Relaxed structures from a DFT study of the etch step (*Ge)(*GeH)2GeH + HF(g) + HF(g) → (*Ge)(*GeH)2GeF + HF(g) + H2(g) (HF replacing H, with a second HF as the proton's relay) on Ge(110), with one H on each top Ge atom

They can include metastable forms, forms that only their symmetry keeps from distorting, and reference structures, such as a clean host or a free molecule. Many lattices were held, and may come from another functional. Learned potentials proposed many of the starting structures, and made any amorphous part.

A slab (2 F, 60 Ge and 26 H atoms), relaxed in r2SCAN+rVV10 with the first 24 atoms held:
88
Lattice="11.9997 0 0 0 11.3135 0 0 0 27.5" pbc="T T F"
H 2 0.518 6
H 6 0.518 6
H 10 0.518 6
H 0 3.724 6
H 4 3.724 6
H 8 3.724 6
H 2 6.175 6
H 6 6.175 6
H 10 6.175 6
H 0 9.381 6
H 4 9.381 6
H 8 9.381 6
Ge 2 1.414 7.253
Ge 6 1.414 7.253
Ge 10 1.414 7.253
Ge 0 2.828 7.253
Ge 4 2.828 7.253
Ge 8 2.828 7.253
Ge 2 7.071 7.253
Ge 6 7.071 7.253
Ge 10 7.071 7.253
Ge 0 8.485 7.253
Ge 4 8.485 7.253
Ge 8 8.485 7.253
Ge 1.996 0 9.238
Ge 9.998 -0.001 9.238
Ge 0 4.242 9.238
Ge 4.001 4.247 9.233
Ge 8.002 4.245 9.235
Ge 1.999 5.657 9.238
Ge 6.001 5.657 9.237
Ge 10.002 5.657 9.24
Ge 3.996 9.9 9.236
Ge 7.999 9.898 9.238
Ge 11.997 9.899 9.237
Ge 5.998 11.31 9.234
Ge 1.999 1.409 11.235
Ge 5.998 1.411 11.227
Ge 9.998 1.409 11.234
Ge -0.001 2.827 11.234
Ge 3.997 2.828 11.226
Ge 7.999 2.828 11.23
Ge 1.99 7.067 11.234
Ge 5.992 7.066 11.235
Ge 9.994 7.066 11.239
Ge 3.992 8.482 11.229
Ge 7.992 8.483 11.235
Ge 11.991 8.486 11.234
Ge 3.993 4.241 13.221
Ge 7.994 4.24 13.228
Ge 11.994 4.235 13.237
Ge 1.993 5.656 13.233
Ge 5.994 5.657 13.234
Ge 9.996 5.655 13.239
Ge 3.986 9.884 13.234
Ge 7.999 9.886 13.241
Ge 11.993 9.89 13.237
Ge 1.993 11.307 13.232
Ge 5.991 11.291 13.214
Ge 9.995 11.31 13.232
Ge 5.991 1.463 15.148
Ge 1.991 1.415 15.215
Ge 9.994 1.419 15.213
Ge 3.972 2.825 15.207
Ge 8.007 2.823 15.215
Ge 11.994 2.808 15.218
Ge 1.998 7.077 15.218
Ge 5.997 7.066 15.224
Ge 9.997 7.078 15.223
Ge 4.002 8.458 15.216
Ge 7.992 8.457 15.219
Ge 11.998 8.464 15.218
H 5.997 0.519 16.406
H 2.004 0.513 16.474
H 9.987 0.515 16.47
H 3.994 3.724 16.463
H 7.982 3.713 16.476
H 11.996 3.711 16.476
H 1.997 6.167 16.471
H 5.994 6.154 16.471
H 9.997 6.169 16.476
H 0 9.373 16.471
H 3.999 9.372 16.467
H 7.991 9.37 16.472
H 5.562 1.225 17.73
F 5.979 4.198 18.255
H 5.722 3.316 18.433
F 5.319 1.672 18.526

A slab (2 F, 60 Ge and 26 H atoms), relaxed in r2SCAN+rVV10 with the first 24 atoms held:
88
Lattice="11.9997 0 0 0 11.3135 0 0 0 27.5" pbc="T T F"
H 2 0.518 6
H 6 0.518 6
H 10 0.518 6
H 0 3.724 6
H 4 3.724 6
H 8 3.724 6
H 2 6.175 6
H 6 6.175 6
H 10 6.175 6
H 0 9.381 6
H 4 9.381 6
H 8 9.381 6
Ge 2 1.414 7.253
Ge 6 1.414 7.253
Ge 10 1.414 7.253
Ge 0 2.828 7.253
Ge 4 2.828 7.253
Ge 8 2.828 7.253
Ge 2 7.071 7.253
Ge 6 7.071 7.253
Ge 10 7.071 7.253
Ge 0 8.485 7.253
Ge 4 8.485 7.253
Ge 8 8.485 7.253
Ge 1.999 0.002 9.238
Ge 9.999 0 9.238
Ge 0 4.244 9.234
Ge 4 4.245 9.239
Ge 7.999 4.245 9.236
Ge 1.999 5.656 9.238
Ge 5.999 5.658 9.241
Ge 10 5.657 9.237
Ge 0.001 9.9 9.236
Ge 3.997 9.9 9.236
Ge 8 9.898 9.238
Ge 5.998 11.308 9.23
Ge 1.998 1.413 11.235
Ge 5.995 1.413 11.219
Ge 9.999 1.412 11.236
Ge 3.996 2.832 11.241
Ge 7.998 2.829 11.232
Ge 11.998 2.831 11.229
Ge 2 7.061 11.238
Ge 5.996 7.063 11.244
Ge 10.001 7.065 11.234
Ge 0 8.484 11.233
Ge 3.997 8.483 11.231
Ge 7.999 8.479 11.232
Ge 1.993 0.002 13.232
Ge 11.998 4.236 13.233
Ge 7.995 4.251 13.226
Ge 1.999 5.651 13.241
Ge 10.003 5.657 13.234
Ge 3.982 9.885 13.236
Ge 8.008 9.883 13.236
Ge 11.997 9.891 13.235
Ge 5.995 11.279 13.194
Ge 9.998 11.311 13.232
Ge 3.998 4.223 13.261
Ge 5.989 5.662 13.257
Ge 6.01 1.481 15.1
Ge 1.974 1.391 15.236
Ge 10.008 1.419 15.216
Ge 0.002 2.812 15.212
Ge 8.03 2.83 15.214
Ge 1.999 7.08 15.219
Ge 5.993 7.099 15.235
Ge 9.997 7.079 15.215
Ge 3.988 8.481 15.229
Ge 8.003 8.472 15.224
Ge 11.997 8.463 15.216
Ge 3.96 2.791 15.262
F 6.095 0.348 16.526
H 1.936 0.472 16.472
H 10.001 0.52 16.474
H 4.01 3.693 16.515
H 7.981 3.719 16.48
H 11.996 3.717 16.468
H 1.996 6.174 16.475
H 5.994 6.189 16.487
H 10 6.167 16.466
H 3.964 9.407 16.465
H 8.025 9.393 16.465
H 11.994 9.371 16.469
H 4.889 0.527 17.571
F 4.101 0.772 18.029
H 6.125 9.39 18.304
H 5.624 9.255 18.839

A slab (2 F, 60 Ge and 26 H atoms), relaxed in r2SCAN+rVV10 with the first 24 atoms held:
88
Lattice="11.9997 0 0 0 11.3135 0 0 0 27.5" pbc="T T F"
H 2 0.518 6
H 6 0.518 6
H 10 0.518 6
H 0 3.724 6
H 4 3.724 6
H 8 3.724 6
H 2 6.175 6
H 6 6.175 6
H 10 6.175 6
H 0 9.381 6
H 4 9.381 6
H 8 9.381 6
Ge 2 1.414 7.253
Ge 6 1.414 7.253
Ge 10 1.414 7.253
Ge 0 2.828 7.253
Ge 4 2.828 7.253
Ge 8 2.828 7.253
Ge 2 7.071 7.253
Ge 6 7.071 7.253
Ge 10 7.071 7.253
Ge 0 8.485 7.253
Ge 4 8.485 7.253
Ge 8 8.485 7.253
Ge 2.001 0.002 9.239
Ge 6.002 0.001 9.239
Ge 10.001 0.001 9.239
Ge 3.997 4.245 9.235
Ge 7.999 4.246 9.235
Ge 11.998 4.242 9.238
Ge 1.997 5.657 9.238
Ge 5.998 5.657 9.239
Ge 10 5.657 9.237
Ge 0.002 9.902 9.235
Ge 4.002 9.903 9.233
Ge 8.002 9.902 9.234
Ge 2.002 1.412 11.236
Ge 6 1.413 11.236
Ge 9.998 1.412 11.235
Ge 0 2.828 11.233
Ge 4.001 2.832 11.231
Ge 7.999 2.832 11.231
Ge 2.002 7.065 11.237
Ge 6.005 7.065 11.238
Ge 10.004 7.065 11.235
Ge 0.003 8.485 11.231
Ge 4.003 8.481 11.223
Ge 8.004 8.484 11.228
Ge 1.998 0.005 13.239
Ge 6.008 0.006 13.237
Ge 10.002 0 13.232
Ge 0.003 4.234 13.236
Ge 4.005 4.219 13.246
Ge 8.004 4.233 13.238
Ge 2.009 5.644 13.231
Ge 6.001 5.646 13.235
Ge 10.003 5.651 13.233
Ge 0.002 9.896 13.23
Ge 4.004 9.911 13.208
Ge 8.003 9.894 13.228
Ge 2.008 1.422 15.226
Ge 6.002 1.42 15.224
Ge 10.005 1.422 15.215
Ge 0.007 2.806 15.215
Ge 4.006 2.807 15.242
Ge 8.002 2.803 15.217
Ge 1.99 7.073 15.21
Ge 6.024 7.071 15.218
Ge 10.006 7.077 15.215
Ge 4.007 8.435 15.151
Ge 0.001 8.473 15.213
Ge 8.013 8.474 15.213
H 3.986 9.379 16.407
H 1.987 0.495 16.464
H 6.024 0.494 16.457
H 10.006 0.51 16.467
H 0.003 3.715 16.468
H 4.008 3.75 16.462
H 8.003 3.712 16.47
H 2.016 6.181 16.475
H 5.993 6.18 16.484
H 10.005 6.174 16.474
H 0.009 9.372 16.474
H 8.004 9.376 16.472
H 4.209 9.971 17.757
F 4.008 1.66 18.239
H 4.119 0.748 18.428
F 4.308 10.408 18.59

A slab (2 F, 60 Ge and 26 H atoms), relaxed in r2SCAN+rVV10 with the first 24 atoms held:
88
Lattice="11.9997 0 0 0 11.3135 0 0 0 27.5" pbc="T T F"
H 2 0.518 6
H 6 0.518 6
H 10 0.518 6
H 0 3.724 6
H 4 3.724 6
H 8 3.724 6
H 2 6.175 6
H 6 6.175 6
H 10 6.175 6
H 0 9.381 6
H 4 9.381 6
H 8 9.381 6
Ge 2 1.414 7.253
Ge 6 1.414 7.253
Ge 10 1.414 7.253
Ge 0 2.828 7.253
Ge 4 2.828 7.253
Ge 8 2.828 7.253
Ge 2 7.071 7.253
Ge 6 7.071 7.253
Ge 10 7.071 7.253
Ge 0 8.485 7.253
Ge 4 8.485 7.253
Ge 8 8.485 7.253
Ge 1.998 0.001 9.238
Ge 10 0.002 9.238
Ge 3.996 4.246 9.234
Ge 7.995 4.245 9.236
Ge 11.997 4.245 9.236
Ge 1.996 5.658 9.238
Ge 5.996 5.658 9.238
Ge 9.996 5.657 9.238
Ge 3.998 9.901 9.236
Ge 8.001 9.902 9.236
Ge 11.998 9.902 9.234
Ge 5.999 11.311 9.236
Ge 1.997 1.41 11.234
Ge 5.997 1.412 11.229
Ge 9.999 1.413 11.234
Ge 3.996 2.829 11.228
Ge 7.999 2.83 11.231
Ge 11.998 2.832 11.232
Ge 1.995 7.071 11.233
Ge 5.997 7.067 11.235
Ge 9.996 7.068 11.234
Ge 3.998 8.486 11.231
Ge 7.996 8.486 11.231
Ge 11.995 8.49 11.231
Ge 9.995 0.002 13.234
Ge 3.993 4.243 13.224
Ge 7.996 4.242 13.23
Ge 11.996 4.242 13.233
Ge 1.994 5.662 13.232
Ge 5.996 5.657 13.233
Ge 9.997 5.66 13.235
Ge 3.988 9.886 13.239
Ge 8 9.891 13.236
Ge 11.994 9.897 13.234
Ge 1.994 11.311 13.232
Ge 5.992 11.294 13.216
Ge 1.988 1.422 15.211
Ge 9.992 1.427 15.213
Ge 5.989 1.465 15.152
Ge 3.972 2.829 15.211
Ge 8.004 2.829 15.22
Ge 11.992 2.815 15.212
Ge 1.998 7.082 15.217
Ge 6 7.067 15.222
Ge 10 7.086 15.215
Ge 0 8.472 15.213
Ge 4.005 8.457 15.217
Ge 7.994 8.462 15.214
H 5.993 0.508 16.401
H 1.999 0.522 16.471
H 9.991 0.522 16.47
H 3.994 3.725 16.468
H 7.981 3.72 16.482
H 11.997 3.718 16.47
H 1.993 6.171 16.469
H 6 6.156 16.471
H 10.001 6.178 16.469
H 0 9.378 16.469
H 4.005 9.37 16.47
H 7.992 9.372 16.468
H 5.6 1.123 17.761
F 5.954 4.076 18.325
H 5.74 3.183 18.508
F 5.394 1.526 18.591

A slab (2 F, 60 Ge and 26 H atoms), relaxed in r2SCAN+rVV10 with the first 24 atoms held:
88
Lattice="11.9997 0 0 0 11.3135 0 0 0 27.5" pbc="T T F"
H 2 0.518 6
H 6 0.518 6
H 10 0.518 6
H 0 3.724 6
H 4 3.724 6
H 8 3.724 6
H 2 6.175 6
H 6 6.175 6
H 10 6.175 6
H 0 9.381 6
H 4 9.381 6
H 8 9.381 6
Ge 2 1.414 7.253
Ge 6 1.414 7.253
Ge 10 1.414 7.253
Ge 0 2.828 7.253
Ge 4 2.828 7.253
Ge 8 2.828 7.253
Ge 2 7.071 7.253
Ge 6 7.071 7.253
Ge 10 7.071 7.253
Ge 0 8.485 7.253
Ge 4 8.485 7.253
Ge 8 8.485 7.253
Ge 2.002 0.003 9.239
Ge 6.002 -0.001 9.236
Ge 10.001 0.001 9.239
Ge 0.003 4.244 9.236
Ge 4.002 4.244 9.236
Ge 8.003 4.244 9.236
Ge 2.002 5.657 9.238
Ge 6.002 5.656 9.238
Ge 10.004 5.657 9.238
Ge 0.003 9.903 9.236
Ge 4 9.901 9.236
Ge 8.003 9.9 9.238
Ge 2.002 1.415 11.237
Ge 6.003 1.414 11.23
Ge 10.003 1.412 11.238
Ge 0.003 2.832 11.234
Ge 4.003 2.832 11.236
Ge 8.005 2.832 11.232
Ge 2.003 7.067 11.235
Ge 6.002 7.064 11.235
Ge 10.005 7.066 11.235
Ge 0.004 8.486 11.23
Ge 4.004 8.483 11.228
Ge 8.003 8.48 11.23
Ge 0.003 4.238 13.238
Ge 4.006 4.248 13.234
Ge 7.999 4.256 13.223
Ge 1.999 5.659 13.238
Ge 5.999 5.675 13.247
Ge 10.006 5.661 13.24
Ge 0.003 9.892 13.234
Ge 3.996 9.883 13.234
Ge 8.009 9.879 13.237
Ge 2.003 11.309 13.23
Ge 6.005 11.287 13.209
Ge 10.002 11.306 13.233
Ge 6.009 1.454 15.143
Ge 2.002 1.414 15.216
Ge 10.005 1.418 15.214
Ge 0.005 2.806 15.216
Ge 3.992 2.814 15.212
Ge 8.018 2.823 15.199
Ge 1.994 7.084 15.219
Ge 5.994 7.084 15.244
Ge 9.996 7.085 15.223
Ge 3.994 8.469 15.223
Ge 7.993 8.468 15.23
Ge 11.995 8.471 15.218
H 6.049 0.525 16.404
H 2.013 0.511 16.475
H 9.99 0.521 16.476
H 0.005 3.708 16.476
H 4.026 3.7 16.482
H 7.984 3.709 16.468
H 5.994 6.133 16.459
H 1.994 6.172 16.471
H 10.003 6.172 16.474
H 3.966 9.403 16.456
H 8.012 9.397 16.467
H 11.998 9.381 16.471
H 5.579 11.212 17.674
F 5.953 8.235 18.219
H 5.739 9.134 18.379
F 5.371 10.765 18.481

A slab (2 F, 60 Ge and 26 H atoms), relaxed in r2SCAN+rVV10 with the first 24 atoms held:
88
Lattice="11.9997 0 0 0 11.3135 0 0 0 27.5" pbc="T T F"
H 2 0.518 6
H 6 0.518 6
H 10 0.518 6
H 0 3.724 6
H 4 3.724 6
H 8 3.724 6
H 2 6.175 6
H 6 6.175 6
H 10 6.175 6
H 0 9.381 6
H 4 9.381 6
H 8 9.381 6
Ge 2 1.414 7.253
Ge 6 1.414 7.253
Ge 10 1.414 7.253
Ge 0 2.828 7.253
Ge 4 2.828 7.253
Ge 8 2.828 7.253
Ge 2 7.071 7.253
Ge 6 7.071 7.253
Ge 10 7.071 7.253
Ge 0 8.485 7.253
Ge 4 8.485 7.253
Ge 8 8.485 7.253
Ge 10 -0.001 9.237
Ge -0.001 4.242 9.237
Ge 3.999 4.246 9.235
Ge 7.999 4.244 9.236
Ge 1.998 5.657 9.238
Ge 5.999 5.658 9.238
Ge 10 5.656 9.238
Ge 0 9.898 9.239
Ge 3.998 9.898 9.238
Ge 8 9.901 9.235
Ge 1.999 11.312 9.237
Ge 5.998 11.31 9.234
Ge 1.999 1.409 11.234
Ge 5.997 1.412 11.226
Ge 9.997 1.409 11.234
Ge -0.001 2.826 11.232
Ge 3.997 2.83 11.23
Ge 7.998 2.828 11.23
Ge 1.999 7.065 11.236
Ge 6 7.065 11.237
Ge 10.002 7.066 11.234
Ge 0.001 8.485 11.235
Ge 4 8.483 11.235
Ge 8 8.483 11.229
Ge 0 4.233 13.234
Ge 3.997 4.239 13.23
Ge 7.999 4.241 13.228
Ge 1.997 5.655 13.237
Ge 5.997 5.656 13.238
Ge 10.002 5.654 13.232
Ge -0.001 9.893 13.236
Ge 3.991 9.888 13.239
Ge 8.006 9.885 13.235
Ge 1.997 11.311 13.234
Ge 5.999 11.289 13.209
Ge 9.999 11.309 13.231
Ge 6 1.458 15.144
Ge 1.998 1.415 15.218
Ge 10 1.417 15.212
Ge 0 2.805 15.215
Ge 3.983 2.82 15.216
Ge 8.015 2.822 15.213
Ge 2 7.08 15.22
Ge 5.998 7.071 15.226
Ge 10 7.077 15.214
Ge 0 8.465 15.215
Ge 4.003 8.463 15.219
Ge 7.996 8.458 15.213
H 6.001 0.503 16.393
H 2.005 0.511 16.476
H 9.993 0.513 16.47
H 4.013 3.712 16.477
H 7.988 3.712 16.476
H 11.997 3.71 16.472
H 1.999 6.171 16.473
H 5.999 6.161 16.474
H 10 6.168 16.468
H 4.001 9.376 16.471
H 8.001 9.372 16.464
H 11.997 9.373 16.47
H 5.997 1.207 17.767
F 5.997 4.232 18.269
H 5.998 3.316 18.462
F 5.995 1.636 18.61
